Relaxed point defects in Tb6ScMg22 (R3m)

Each is one defect in a periodic cell, named by the atoms that it adds and removes. Nearby atoms may have rearranged, and its site needn't be the most stable one. Unless it was free, the lattice is the bulk crystal's, which may come from another functional.

One interstitial H atom (HMg22ScTb6), relaxed in r2SCAN with the lattice free:
30
Lattice="-5.0433 2.9118 8.2222 -5.0433 -2.9118 -8.2222 0 -5.8235 8.2222" pbc="T T T"
H -5.045 -2.916 -6.11
Sc -5.045 -2.916 -4.09
Mg -5.045 -4.79 -1.387
Mg -6.667 -1.979 -1.387
Mg -3.422 -1.979 -1.387
Mg -7.561 -4.369 0.002
Mg -2.528 -4.369 0.002
Mg -5.045 -0.011 0.002
Mg -5.045 -2.916 1.173
Tb -5.045 -6.557 1.567
Tb -8.197 -1.096 1.567
Tb -1.892 -1.096 1.567
Mg -7.454 -4.307 3.123
Mg -2.635 -4.307 3.123
Mg -5.045 -0.134 3.123
Mg -5.045 -2.916 4.152
Mg -5.045 -5.727 5.067
Mg -7.479 -1.511 5.067
Mg -2.61 -1.511 5.067
Tb -8.125 -4.695 6.619
Tb -1.964 -4.695 6.619
Tb -5.045 0.641 6.619
Mg -5.045 -2.916 7.068
Mg -6.682 -3.861 9.608
Mg -3.407 -3.861 9.608
Mg -5.045 -1.026 9.608
Mg -7.535 -4.354 12.348
Mg -2.554 -4.354 12.348
Mg -5.045 -2.916 12.255
Mg -5.045 -0.04 12.348
